Relaxed point defects in KGaSi2Sb4Se12 (P-42c)

Each is one defect in a periodic cell, named by the atoms that it adds and removes. Nearby atoms may have rearranged, and its site needn't be the most stable one. Unless it was free, the lattice is the bulk crystal's, which may come from another functional.

Ga in place of one Se atom (Ga5K4Sb16Se47Si8, charge -3), loosely relaxed in r2SCAN+rVV10:
80
Lattice="0 10.6897 -10.1797 10.6897 0 -10.1797 -10.6897 0 -10.1797" pbc="T T T"
Se 1.611 9.561 -26.963
Sb 2.333 7.809 -25.232
Se 4.205 9.424 -24.345
Se -1.081 9.147 -24.106
Si -5.11 7.99 -22.893
Si 5.281 8.008 -22.901
K 0.098 5.529 -22.824
Se 3.825 6.622 -21.819
Se 1.083 9.096 -21.7
Se -4.047 9.419 -21.46
Se 6.416 9.383 -21.472
Sb 2.473 2.981 -20.655
Sb -2.267 7.775 -20.522
Sb -7.9 8.345 -20.323
Ga -0.026 10.657 -20.227
Sb 2.855 8.249 -20.023
Se 1.262 6.342 -19.309
Se 9.288 9.646 -19.331
Se -1.359 4.282 -19.234
Se 1.476 1.255 -19.088
Se -4.116 6.751 -19.013
Se 4.096 3.898 -18.853
Se 6.792 6.905 -18.917
Se -1.619 9.569 -18.784
K -5.548 9.955 -17.97
Si -2.739 5.402 -17.789
Si 2.755 5.433 -17.803
K 5.191 10.028 -17.699
Se -1.694 1.079 -16.816
Se 4.055 6.889 -16.824
Se -4.129 3.931 -16.742
Se 6.713 3.974 -16.745
Se -6.661 6.77 -16.732
Se 1.281 4.305 -16.426
Se 9.529 6.468 -16.375
Se -1.42 6.552 -16.331
Se 1.587 9.459 -16.308
Sb 2.868 2.426 -15.62
Sb -3.182 8.298 -15.565
Sb 7.796 8.288 -15.524
Ga -0.03 0.017 -15.422
Sb -2.361 2.895 -15.123
Sb 8.273 2.994 -14.872
Ga -0.035 10.575 -14.949
Se 4.643 9.322 -14.266
Se -4.156 1.26 -14.193
Sb 2.267 8.081 -14.217
Se 6.318 1.414 -14.148
Se 1.04 1.634 -13.987
Se -6.729 4.001 -13.892
Se 3.726 4.109 -13.787
Se -4.067 6.567 -13.813
Se 7.066 6.569 -13.708
Se -0.865 8.782 -13.488
K 0.063 5.01 -13.019
Si -5.291 2.64 -12.759
Si 5.179 2.745 -12.679
Ga 1.329 9.486 -12.145
Se 9.47 1.978 -11.741
Se -3.858 4.046 -11.655
Se 4.109 6.63 -11.65
Se -1.123 1.563 -11.494
Se 6.501 4.17 -11.497
Se -6.364 1.272 -11.272
Se 4.14 1.285 -11.262
Sb -2.28 7.78 -10.678
Sb 2.269 2.851 -10.333
Sb -2.928 2.381 -9.854
Sb 7.722 2.43 -9.945
Se 1.248 6.454 -9.199
Se -1.249 4.252 -9.124
Se 3.963 3.913 -8.659
Se 1.636 1.026 -8.646
Si -2.564 5.412 -7.647
Si 2.547 5.383 -7.622
Se -1.589 1.083 -6.182
Se 1.255 4.263 -6.103
Sb 2.881 2.25 -5.366
Se 1.345 1.465 -3.477
Ga 0.08 0.215 -0.463

Ga in place of one Se atom (Ga5K4Sb16Se47Si8, charge +2, atomic moments summing to 0.5 μB), loosely relaxed in r2SCAN+rVV10:
80
Lattice="0 10.6897 -10.1797 10.6897 0 -10.1797 -10.6897 0 -10.1797" pbc="T T T"
Se 1.616 9.52 -26.799
Ga 0.061 10.65 -25.326
Sb 2.439 7.696 -25.194
Se 4.34 9.309 -24.383
Se -0.986 8.937 -23.978
K -0.084 4.742 -23.41
Si -5.296 8.162 -22.861
Se 1.49 9.288 -21.945
Se 3.954 6.611 -21.729
Se 6.519 9.385 -21.502
Se -4.118 9.444 -21.371
Sb -2.39 7.523 -20.88
Sb 2.137 2.899 -20.64
Ga 0.185 10.68 -20.453
Ga 10.659 10.685 -20.327
Sb 3.104 8.53 -20.166
Sb -7.876 8.312 -20.129
Se -1.082 4.457 -19.395
Se -1.003 8.977 -19.092
Se -3.989 6.771 -18.967
Se 1.545 1.128 -18.899
Se 3.55 4.328 -18.936
Se 9.021 9.639 -18.908
Se 6.559 6.896 -18.79
Ga 1.001 7.598 -18.311
Si -2.562 5.357 -17.886
Si 7.908 5.366 -17.794
K -5.846 10.549 -17.688
Si 2.235 5.563 -17.555
Se -3.933 3.875 -16.823
Se 6.453 3.876 -16.845
Se -6.591 6.804 -16.835
Se 1.682 9.408 -16.66
Se -1.565 1.106 -16.533
Se 3.949 6.688 -16.513
Se -1.273 6.465 -16.356
Se 9.342 6.341 -16.305
Se 1.07 4.296 -16.041
Sb -3.027 8.276 -15.551
Sb 2.841 2.45 -15.477
Sb 7.884 8.358 -15.51
Ga -0.163 10.608 -15.52
Sb -2.391 2.908 -14.925
Sb 2.439 7.788 -14.683
Se 6.347 1.214 -14.314
Se -4.348 1.354 -14.147
Se 4.271 9.546 -14.116
Se -1.216 9.136 -13.965
Se 1.14 1.612 -13.75
Se -3.836 6.535 -13.771
Se 6.749 6.725 -13.806
Se -6.955 4.037 -13.748
Se 3.913 4.066 -13.726
Si 5.44 2.666 -12.794
Si -5.445 2.709 -12.654
Si -5.285 7.944 -12.705
K -0.364 5.069 -12.427
Se 6.991 4.097 -11.884
Se 9.62 1.568 -11.665
Se 3.935 6.709 -11.693
Se -3.961 4.058 -11.551
Se 1.011 9.055 -11.59
Se -1.249 1.47 -11.477
Se 4.506 1.316 -11.206
Se -6.514 1.388 -11.116
Sb 2.518 2.857 -10.494
Sb -2.377 7.776 -10.341
Sb 7.954 2.542 -10.016
Sb -3 2.359 -9.79
Se 1.278 6.354 -9.182
Se -1.372 4.254 -9.034
Se 1.722 1.085 -8.789
Se 4.149 3.914 -8.765
K 5.861 0.241 -7.7
Si 2.716 5.341 -7.724
Se -1.835 0.843 -6.818
Se 1.329 4.231 -6.293
Sb 2.965 2.39 -5.464
Sb -2.47 2.713 -5.147
Se 1.057 1.483 -3.985

Ga in place of one Se atom (Ga5K4Sb16Se47Si8, charge -2, atomic moments summing to 0.5 μB), loosely relaxed in r2SCAN+rVV10:
80
Lattice="0 10.6897 -10.1797 10.6897 0 -10.1797 -10.6897 0 -10.1797" pbc="T T T"
Se 1.591 9.558 -26.994
Sb 2.297 7.804 -25.267
Se 4.142 9.46 -24.367
Se -1.088 9.14 -24.126
Si 5.206 8.022 -22.953
Si -5.11 7.928 -22.857
K -0.037 5.77 -22.846
Se 3.762 6.578 -21.919
Se 1.053 9.096 -21.66
Se -4.065 9.405 -21.451
Se 6.288 9.33 -21.443
Sb 2.471 2.921 -20.731
Sb -2.261 7.841 -20.431
Sb -7.653 8.475 -20.301
Sb 2.868 8.194 -20.061
Se 1.518 1.063 -19.286
Se -1.343 4.311 -19.259
Se 1.273 6.286 -19.347
Se 9.219 9.588 -19.345
Se 4.072 3.815 -18.882
Se 6.669 6.863 -18.879
Se -4.043 6.861 -18.795
Se -1.639 9.672 -18.746
Si 2.75 5.359 -17.828
Si 8.083 5.417 -17.818
K -5.661 10.208 -17.805
Si -2.685 5.366 -17.744
K 4.83 10.141 -17.496
Se -1.646 1.058 -16.853
Se 4.054 6.816 -16.839
Se -4.111 3.909 -16.739
Se 6.699 3.954 -16.743
Se -6.644 6.841 -16.748
Se 1.284 4.214 -16.452
Se 9.493 6.514 -16.401
Se -1.296 6.433 -16.265
Se 1.471 9.295 -16.323
Sb 2.902 2.404 -15.579
Sb 7.78 8.315 -15.558
Sb -2.922 8.332 -15.49
Ga -0.009 0.006 -15.429
Sb -2.349 2.828 -15.143
Ga 0.008 10.644 -14.982
Sb 8.265 3.066 -14.83
Sb 2.223 7.861 -14.301
Se -4.166 1.22 -14.219
Se 6.344 1.415 -14.147
Se 4.473 9.266 -14.14
Se 1.087 1.571 -13.958
Se -6.757 3.96 -13.906
Se -4.07 6.635 -13.886
Se 3.748 4.105 -13.764
Se 7.072 6.576 -13.739
Se -1.244 9.043 -13.647
K 0.047 4.73 -12.89
Si -5.237 2.669 -12.811
Si 5.208 2.74 -12.664
Ga 1.497 9.425 -12.216
Se 9.511 1.971 -11.752
Se -3.761 4.095 -11.776
Se 4.146 6.586 -11.571
Se -1.097 1.572 -11.473
Se 6.568 4.158 -11.511
Se -6.229 1.342 -11.248
Se 4.159 1.291 -11.24
Sb -2.429 7.723 -10.608
Sb 2.303 2.865 -10.304
Ga 0.006 0.002 -10.003
Sb 7.759 2.414 -9.957
Sb -2.916 2.475 -9.898
Se 1.322 6.646 -9.272
Se -1.249 4.338 -9.137
Se 3.958 3.976 -8.654
Se 1.673 1.041 -8.609
Si 2.548 5.496 -7.675
Se -1.353 1.342 -6.208
Se 1.243 4.414 -6.194
Sb 2.88 2.178 -5.32
Se 1.522 1.136 -3.309
Ga -0.031 0.033 -0.586

Ga in place of one K atom (Ga5K3Sb16Se48Si8, charge +2), relaxed in r2SCAN+rVV10:
80
Lattice="0 10.6897 -10.1797 10.6897 0 -10.1797 -10.6897 0 -10.1797" pbc="T T T"
Ga -0.003 10.675 -30.507
Se 1.272 9.351 -26.803
Sb 2.391 7.769 -25.109
Se 4.264 9.428 -24.377
Se -1.396 9.252 -24.033
Si 5.325 8.045 -22.896
K 0.012 5.287 -22.819
Se 3.892 6.617 -21.829
Se 1.029 9.012 -21.744
Se -3.99 9.424 -21.706
Se 6.41 9.413 -21.416
Sb 2.285 2.882 -20.451
Sb -2.267 7.786 -20.462
Sb -7.783 8.319 -20.057
Sb 2.859 8.273 -20.097
Ga -5.32 10.676 -19.766
Se -1.315 4.375 -19.28
Se 1.318 6.312 -19.301
Se 9.013 9.606 -18.968
Se 1.671 0.967 -18.867
Se 6.657 6.766 -18.889
Se -1.666 9.707 -18.881
Se 4.08 3.771 -18.801
Se -4.074 6.922 -18.807
Si 2.695 5.281 -17.788
Si -2.696 5.418 -17.779
Se 6.682 3.849 -16.759
Se 4.116 6.731 -16.76
Se -6.688 6.845 -16.772
Se -1.613 1.274 -16.705
Se -4.125 3.976 -16.748
Se 1.59 9.415 -16.699
Se 1.285 4.24 -16.324
Se 9.44 6.442 -16.348
Se -1.282 6.454 -16.316
Sb 7.708 8.273 -15.63
Sb 2.916 2.359 -15.518
Sb -2.912 8.342 -15.521
Ga -0.116 0.074 -15.256
Ga 0.106 10.634 -15.25
Sb -2.443 2.997 -15.014
Sb 2.434 7.695 -15.014
Sb 8.307 2.917 -14.934
Se -4.33 1.341 -14.233
Se 6.423 1.275 -14.184
Se 4.325 9.351 -14.236
Se 1.128 1.546 -13.836
Se 3.877 4.04 -13.755
Se -6.84 4.128 -13.829
Se 6.833 6.562 -13.846
Se -3.884 6.663 -13.764
Se -1.144 9.168 -13.827
Si -5.395 2.728 -12.781
Si 5.398 7.967 -12.79
Si 5.366 2.662 -12.707
K 0.013 5.307 -12.737
Se -1.152 1.6 -11.588
Se 6.803 4.086 -11.637
Se 1.16 9.096 -11.592
Se -6.667 1.261 -11.503
Se 9.669 1.687 -11.547
Se -4.035 4.056 -11.549
Se 4.049 6.642 -11.546
Se 4.285 1.285 -11.233
Sb 2.382 2.892 -10.465
Sb -2.386 7.796 -10.469
Ga 0.006 0.01 -10.154
Sb -2.907 2.373 -9.879
Sb 7.829 2.422 -9.907
Se -1.253 4.256 -9.108
Se 1.252 6.428 -9.121
Se 1.677 1.077 -8.788
Se 4.026 3.922 -8.706
K 5.345 0.01 -7.872
Si -2.632 5.337 -7.619
Si 2.624 5.352 -7.622
Se -1.304 1.319 -6.452
Se 1.246 4.249 -6.166
Sb 2.974 2.419 -5.437
Se 1.386 1.445 -3.665

Ga in place of one K atom (Ga5K3Sb16Se48Si8, charge +1, atomic moments summing to 0.6 μB), relaxed in r2SCAN+rVV10:
80
Lattice="0 10.6897 -10.1797 10.6897 0 -10.1797 -10.6897 0 -10.1797" pbc="T T T"
Se 1.37 9.412 -26.813
Sb 2.384 7.769 -25.114
Se 4.261 9.421 -24.382
Se -1.321 9.233 -24.042
Si 5.333 8.043 -22.905
K 0.034 5.224 -22.794
Se 3.908 6.618 -21.826
Se 1.052 9.017 -21.773
Se -4.106 9.446 -21.601
Se 6.42 9.418 -21.431
Sb 2.357 2.875 -20.514
Sb -2.337 7.777 -20.543
Ga -0.017 10.68 -20.366
Ga 0.02 0.009 -20.342
Sb 2.865 8.282 -20.106
Sb -7.78 8.302 -20.043
Ga -5.296 10.675 -19.393
Se -1.317 4.349 -19.282
Se 1.312 6.335 -19.307
Se 9.051 9.605 -18.981
Se 1.656 1.035 -18.876
Se 6.676 6.793 -18.892
Se -1.657 9.636 -18.921
Se 4.097 3.814 -18.828
Se -4.093 6.882 -18.842
Si 2.699 5.299 -17.807
Si -2.707 5.405 -17.799
Se -4.122 3.953 -16.756
Se -6.689 6.798 -16.75
Se 4.109 6.759 -16.772
Se -1.62 1.243 -16.714
Se 6.688 3.897 -16.745
Se 1.607 9.465 -16.711
Se 1.305 4.247 -16.339
Se -1.305 6.45 -16.335
Se 9.446 6.466 -16.335
Sb 7.728 8.3 -15.609
Sb 2.932 2.354 -15.537
Sb -2.917 8.359 -15.536
Ga -0.087 0.067 -15.27
Ga 0.075 10.653 -15.266
Sb 8.323 2.903 -14.956
Sb -2.435 2.978 -15.021
Sb 2.424 7.728 -15.026
Se -4.313 1.327 -14.226
Se 6.418 1.287 -14.195
Se 4.308 9.375 -14.232
Se 1.112 1.599 -13.869
Se -1.097 9.092 -13.863
Se 3.877 4.042 -13.77
Se -6.844 4.075 -13.786
Se 6.832 6.614 -13.813
Se -3.881 6.667 -13.78
K 0.018 5.311 -12.765
Si 5.371 8.002 -12.759
Si -5.372 2.691 -12.74
Si 5.36 2.667 -12.716
Se -1.177 1.592 -11.592
Se 9.643 1.681 -11.558
Se -3.981 4.061 -11.582
Se 6.792 4.085 -11.636
Se 3.987 6.638 -11.588
Se 1.191 9.116 -11.578
Se -6.546 1.232 -11.388
Se 4.273 1.285 -11.249
Sb 2.366 2.888 -10.479
Sb -2.367 7.808 -10.481
Sb -2.899 2.393 -9.867
Sb 7.812 2.413 -9.909
Se -1.244 4.282 -9.115
Se 1.251 6.409 -9.125
Se 1.632 1.082 -8.811
Se 4.01 3.894 -8.707
K 5.334 0.008 -7.831
Si 2.612 5.328 -7.621
Si -2.616 5.364 -7.619
Se -1.44 1.219 -6.468
Se 1.241 4.232 -6.156
Sb 2.941 2.389 -5.403
Se 1.288 1.492 -3.67

Ga in place of one Sb atom (Ga5K4Sb15Se48Si8, charge -2), relaxed in r2SCAN+rVV10:
80
Lattice="0 10.6897 -10.1797 10.6897 0 -10.1797 -10.6897 0 -10.1797" pbc="T T T"
Se 1.591 9.542 -26.812
Ga 0.009 10.645 -25.355
Sb 2.462 7.811 -25.126
Se 4.405 9.411 -24.47
Se -1.108 8.974 -24.026
K 0.435 5.783 -22.595
Se 3.888 6.673 -21.93
Se 1.104 9.067 -21.751
Se 6.493 9.398 -21.519
Se -4.282 9.407 -21.437
Sb 2.354 2.942 -20.569
Sb -2.309 7.861 -20.649
Ga 10.673 10.681 -20.364
Sb -7.785 8.303 -20.076
Ga 2.945 8.372 -20.075
Se -1.246 4.237 -19.336
Se 1.337 6.35 -19.327
Se 1.604 1.09 -18.954
Se 9.055 9.56 -18.967
Se -1.688 9.71 -19
Se -3.979 6.804 -18.901
Se 6.583 6.805 -18.925
Se 4.042 3.797 -18.778
K 4.908 10.211 -18.089
Si -2.579 5.35 -17.851
Si 2.611 5.319 -17.829
Si 7.991 5.385 -17.833
Se -4.002 3.915 -16.782
Se -6.612 6.782 -16.752
Se 6.642 3.921 -16.708
Se 4.047 6.695 -16.674
Se 1.594 9.509 -16.736
Se -1.608 1.075 -16.593
Se -1.198 6.437 -16.391
Se 9.37 6.475 -16.386
Se 1.276 4.209 -16.307
Sb -2.848 8.295 -15.592
Sb 2.89 2.338 -15.508
Sb 7.745 8.34 -15.549
Ga 0.037 10.678 -15.299
Sb -2.393 2.896 -14.982
Sb 8.342 2.949 -14.955
Sb 2.353 7.768 -15.016
Se -4.347 1.345 -14.198
Se 6.447 1.315 -14.177
Se 4.248 9.396 -14.203
Se -3.824 6.626 -13.851
Se -1.082 9.06 -13.903
Se 1.14 1.584 -13.802
Se 3.889 4.04 -13.784
Se -6.888 4.088 -13.788
Se 6.792 6.635 -13.786
K -0.089 5.279 -12.808
Si -5.321 7.979 -12.759
Si -5.408 2.727 -12.714
Si 5.327 2.654 -12.692
Si 5.34 8.025 -12.734
Se 9.556 1.598 -11.591
Se -1.174 1.679 -11.628
Se 6.76 4.048 -11.603
Se -3.984 4.128 -11.618
Se 3.906 6.623 -11.639
Se 1.14 9.074 -11.579
Se -6.458 1.319 -11.258
Se 4.24 1.257 -11.25
Sb 2.374 2.925 -10.47
Sb -2.38 7.772 -10.472
Ga 0.006 0.004 -10.28
Sb 7.778 2.346 -9.889
Sb -2.936 2.414 -9.94
Se -1.311 4.291 -9.104
Se 1.283 6.417 -9.095
Se 1.511 1.215 -8.804
Se 4.05 3.887 -8.693
K -5.298 0.027 -7.606
Si 2.661 5.337 -7.622
Se -1.597 1.174 -6.464
Se 1.276 4.285 -6.148
Sb 2.914 2.376 -5.389
Se 1.155 1.582 -3.71

Ga in place of one Sb atom (Ga5K4Sb15Se48Si8, charge -1, atomic moments summing to 0.5 μB), relaxed in r2SCAN+rVV10:
80
Lattice="0 10.6897 -10.1797 10.6897 0 -10.1797 -10.6897 0 -10.1797" pbc="T T T"
Se 1.6 9.546 -26.8
Ga 0.008 10.677 -25.369
Sb 2.45 7.791 -25.151
Se 4.351 9.396 -24.382
Se -1.098 9.013 -24.01
K 0.414 5.739 -22.703
Se 3.991 6.599 -21.805
Se 1.244 9.203 -21.821
Se 6.487 9.407 -21.452
Se -4.286 9.412 -21.425
Sb -2.351 7.821 -20.668
Sb 2.343 2.922 -20.592
Ga -10.685 10.686 -20.351
Ga 2.741 8.107 -20.292
Sb -7.788 8.308 -20.084
Se -1.268 4.245 -19.314
Se 1.246 6.413 -19.277
Se -1.604 9.61 -19.001
Se 1.638 1.091 -18.943
Se 4.04 3.887 -18.856
Se -4.006 6.811 -18.902
Se 6.625 6.812 -18.902
Se 9.091 9.564 -18.944
K 4.801 10.105 -18.148
Si -2.623 5.343 -17.838
Si -8.021 5.355 -17.816
Si 2.629 5.363 -17.839
Si 8.014 5.379 -17.804
Se -4.041 3.904 -16.776
Se -6.605 6.807 -16.765
Se 6.63 3.927 -16.713
Se 4.044 6.77 -16.715
Se 1.563 9.489 -16.723
Se -1.607 1.087 -16.614
Se -1.259 6.42 -16.354
Se 1.286 4.256 -16.338
Se 9.386 6.459 -16.337
Sb -2.886 8.304 -15.562
Sb 2.901 2.376 -15.542
Sb 7.77 8.349 -15.525
Ga 0.004 10.685 -15.312
Sb -2.409 2.894 -14.995
Sb 8.323 2.922 -14.972
Sb 2.349 7.774 -14.995
Se -4.332 1.316 -14.192
Se 6.427 1.292 -14.19
Se 4.236 9.413 -14.195
Se -1.105 9.076 -13.894
Se 1.125 1.653 -13.847
Se -6.856 4.078 -13.79
Se 3.893 4.054 -13.794
Se -3.839 6.631 -13.802
Se 6.785 6.652 -13.782
K -0.123 5.235 -12.789
Si -5.386 2.705 -12.714
Si 5.332 2.658 -12.713
Si -5.306 8 -12.705
Si 5.327 8.038 -12.729
Se -1.134 1.65 -11.589
Se 9.579 1.608 -11.574
Se 6.781 4.046 -11.634
Se -3.931 4.088 -11.627
Se 3.9 6.625 -11.647
Se 1.137 9.085 -11.586
Se 4.241 1.277 -11.262
Se -6.453 1.318 -11.247
Sb 2.381 2.931 -10.462
Sb -2.343 7.782 -10.446
Ga 0.045 0.007 -10.221
Sb -2.906 2.397 -9.912
Sb 7.78 2.354 -9.895
Se -1.294 4.283 -9.082
Se 1.276 6.423 -9.101
Se 1.586 1.187 -8.775
Se 4.061 3.91 -8.706
K -5.253 0.076 -7.609
Se -1.631 1.151 -6.497
Se 1.298 4.299 -6.15
Sb 2.917 2.381 -5.389
Se 1.128 1.597 -3.732

Si in place of one Se atom (Ga4K4Sb16Se47Si9, charge -2), loosely relaxed in r2SCAN+rVV10:
80
Lattice="0 10.6897 -10.1797 10.6897 0 -10.1797 -10.6897 0 -10.1797" pbc="T T T"
Se 1.64 9.583 -26.962
Sb 2.362 7.844 -25.224
Se 4.235 9.469 -24.392
Se -1.021 9.12 -24.096
Si 5.319 8.079 -22.931
K -0.011 5.142 -22.804
Si -5.144 8.003 -22.823
Se 3.87 6.622 -21.926
Se 1.129 9.116 -21.719
Se -4.074 9.419 -21.372
Se 6.357 9.411 -21.421
Sb 2.471 2.894 -20.723
Sb -2.226 7.819 -20.491
Sb -7.94 8.337 -20.338
Ga 0.075 10.682 -20.224
Sb 2.886 8.19 -20.075
Se 1.283 6.271 -19.406
Se 1.563 1.025 -19.264
Se -1.308 4.267 -19.273
Se 9.232 9.588 -19.218
Se 4.076 3.798 -18.899
Se 6.646 6.915 -18.906
Se -3.989 6.83 -18.822
Se -1.564 9.639 -18.807
K -5.765 10.334 -18.013
Si -7.987 5.382 -17.808
Si 2.753 5.366 -17.842
Si 7.988 5.46 -17.827
Si -2.602 5.376 -17.749
K 5.047 9.981 -17.626
Se 4 6.851 -16.858
Se -1.616 1.064 -16.801
Se -4.004 3.926 -16.697
Se 6.57 4.077 -16.703
Se -6.6 6.843 -16.745
Se 1.285 4.226 -16.466
Se 9.461 6.482 -16.409
Se -1.232 6.488 -16.29
Se 1.497 9.458 -16.251
Sb 2.908 2.433 -15.576
Sb -2.961 8.37 -15.618
Sb 7.841 8.3 -15.507
Ga 0.029 0.015 -15.391
Sb -2.271 2.836 -15.075
Sb 8.205 3.045 -14.949
Se -4.148 1.231 -14.218
Se 6.287 1.416 -14.219
Sb 2.112 8.038 -14.133
Se 4.458 9.344 -14.104
Se 1.097 1.611 -13.941
Se -6.669 4.029 -13.849
Se 3.743 4.141 -13.752
Se -3.93 6.698 -13.844
Se -1.463 9.4 -13.825
Se 7.046 6.617 -13.669
Si -5.224 2.637 -12.778
Si 5.213 2.744 -12.7
K 0.089 4.913 -12.735
Si 0.774 8.616 -11.906
Se 9.458 1.783 -11.704
Se -3.779 4.061 -11.721
Se 6.645 4.096 -11.553
Se 4.14 6.586 -11.564
Se -1.018 1.633 -11.455
Se -6.308 1.274 -11.317
Se 4.187 1.283 -11.271
Ga 0.053 10.619 -10.705
Sb -2.326 7.776 -10.599
Sb 2.366 2.847 -10.27
Sb -2.884 2.428 -9.871
Sb 7.752 2.363 -9.899
Se 1.335 6.357 -9.168
Se -1.31 4.354 -9.1
Se 1.741 0.983 -8.604
Se 4.099 3.867 -8.608
Se -1.607 1.366 -6.482
Se 1.348 4.316 -6.115
Sb 2.898 2.353 -5.334
Ga -0.111 0.173 -5.016
Se 1.076 1.771 -3.613

Si in place of one Se atom (Ga4K4Sb16Se47Si9, charge -1, atomic moments summing to 0.4 μB), relaxed in r2SCAN+rVV10:
80
Lattice="0 10.6897 -10.1797 10.6897 0 -10.1797 -10.6897 0 -10.1797" pbc="T T T"
Se 1.596 9.544 -26.981
Ga -0.01 10.683 -25.594
Sb 2.32 7.814 -25.24
Se 4.193 9.44 -24.4
Se -1.059 9.111 -24.104
Si 5.269 8.034 -22.949
K 0.005 5.447 -22.78
Si -5.139 7.981 -22.835
Se 3.825 6.604 -21.899
Se 1.097 9.085 -21.695
Se 6.354 9.37 -21.459
Se -4.103 9.424 -21.399
Sb 2.46 2.972 -20.677
Sb -2.274 7.813 -20.487
Sb -7.831 8.369 -20.303
Ga 0.02 10.668 -20.223
Sb 2.888 8.223 -20.069
Se -1.315 4.305 -19.253
Se 1.293 6.337 -19.29
Se 9.297 9.572 -19.329
Se 1.556 1.088 -19.22
Se 6.663 6.914 -18.877
Se 4.07 3.854 -18.833
Se -4.035 6.855 -18.808
Se -1.594 9.61 -18.794
K -5.708 10.318 -17.911
Si 2.736 5.385 -17.755
Si 8.018 5.415 -17.818
Si -2.657 5.385 -17.749
K 4.952 10.078 -17.568
Se -1.669 1.031 -16.827
Se -6.669 6.807 -16.778
Se -4.073 3.921 -16.736
Se 6.624 3.989 -16.715
Se 4.015 6.826 -16.682
Se 1.279 4.218 -16.395
Se 9.459 6.475 -16.398
Se -1.272 6.446 -16.265
Se 1.552 9.452 -16.321
Sb 2.909 2.392 -15.557
Sb 7.807 8.286 -15.517
Sb -2.885 8.361 -15.497
Sb -2.347 2.818 -15.124
Sb 8.245 3.01 -14.906
Sb 2.237 7.956 -14.325
Se -4.233 1.246 -14.248
Se 6.337 1.379 -14.163
Se 4.481 9.334 -14.139
Se 1.084 1.56 -13.949
Se -6.704 4.071 -13.889
Se -3.988 6.651 -13.865
Se 3.761 4.073 -13.729
Se 7.026 6.588 -13.692
Se -1.164 9.105 -13.696
K 0.055 4.743 -12.852
Si -5.274 2.677 -12.797
Si 5.239 2.701 -12.658
Si 1.422 9.298 -12.076
Se 9.504 1.893 -11.726
Se -3.792 4.066 -11.741
Se 4.106 6.591 -11.601
Se -1.093 1.574 -11.481
Se 6.619 4.11 -11.513
Se -6.342 1.339 -11.297
Se 4.206 1.247 -11.229
Sb -2.399 7.736 -10.601
Sb 2.336 2.819 -10.333
Sb -2.932 2.414 -9.892
Sb 7.78 2.39 -9.9
Se 1.26 6.427 -9.252
Se -1.312 4.311 -9.114
Se 4.028 3.908 -8.678
Se 1.683 1.011 -8.632
Si 2.606 5.398 -7.707
Se -1.588 1.215 -6.336
Se 1.27 4.302 -6.192
Sb 2.906 2.402 -5.415
Ga -0.023 0.076 -4.908
Se 1.218 1.701 -3.609
Ga 0.058 0.062 -0.527

Si in place of one Ga atom (Ga3K4Sb16Se48Si9, charge +1), relaxed in r2SCAN+rVV10:
80
Lattice="0 10.6897 -10.1797 10.6897 0 -10.1797 -10.6897 0 -10.1797" pbc="T T T"
Se 1.657 9.622 -26.821
Ga -0.004 10.686 -25.418
Sb 2.457 7.824 -25.186
Se 4.372 9.417 -24.395
Se -1.11 9.043 -24.027
K 0.035 5.755 -23.02
Se 3.956 6.659 -21.811
Se 1.178 9.094 -21.768
Se -4.293 9.401 -21.41
Se 6.503 9.447 -21.444
Sb 2.325 2.911 -20.717
Sb -2.377 7.787 -20.66
Ga 0.002 10.688 -20.375
Sb 2.905 8.296 -20.06
Sb -7.775 8.34 -20.005
Se -1.246 4.216 -19.281
Se 1.289 6.372 -19.319
Se 1.416 1.161 -19.003
Se -1.602 9.547 -18.973
Se 9.275 9.521 -19.004
Se 4.004 3.784 -18.914
Se -4.014 6.777 -18.889
Se 6.681 6.901 -18.911
Si -2.639 5.306 -17.828
Si 2.659 5.282 -17.841
Si 8.025 5.402 -17.836
K -4.934 10.665 -17.705
Se -4.082 3.868 -16.787
Se 6.616 3.949 -16.779
Se 4.065 6.736 -16.782
Se -6.607 6.816 -16.794
Se 1.626 9.544 -16.712
Se -1.667 1.057 -16.64
Se 1.309 4.198 -16.346
Se -1.266 6.338 -16.323
Se 9.374 6.484 -16.34
Sb 2.948 2.346 -15.491
Sb -2.86 8.247 -15.535
Sb 7.737 8.34 -15.491
Ga -0.002 10.685 -15.321
Sb 8.326 2.953 -15.053
Sb 2.36 7.732 -15.05
Sb -2.456 2.857 -15.003
Se -4.371 1.268 -14.209
Se 6.474 1.311 -14.196
Se 4.217 9.372 -14.198
Se -1.038 9.019 -13.913
Se 1.111 1.632 -13.846
Se 3.918 4.053 -13.752
Se 6.772 6.632 -13.752
Se -6.857 4.076 -13.736
Se -3.831 6.613 -13.738
K -0.032 4.932 -12.838
Si -5.409 2.643 -12.705
Si 5.383 2.658 -12.701
Si -5.278 8.046 -12.708
Si 5.308 8.027 -12.702
Se -1.167 1.6 -11.584
Se -3.956 4.031 -11.626
Se 6.863 4.02 -11.611
Se 3.825 6.668 -11.616
Se 1.184 9.268 -11.553
Se 9.51 1.413 -11.539
Se -6.499 1.243 -11.262
Se 4.298 1.287 -11.227
Sb 2.378 2.901 -10.481
Sb -2.328 7.771 -10.536
Si 0.005 10.682 -10.188
Sb -2.903 2.39 -9.88
Sb 7.772 2.346 -9.822
Se -1.291 4.315 -9.133
Se 1.247 6.467 -9.107
Se 1.606 1.139 -8.795
Se 4.018 3.908 -8.711
Si 2.64 5.377 -7.653
K 4.936 0.023 -7.52
Se -1.629 1.138 -6.531
Se 1.264 4.346 -6.148
Sb 2.856 2.441 -5.35
Se 1.032 1.663 -3.732
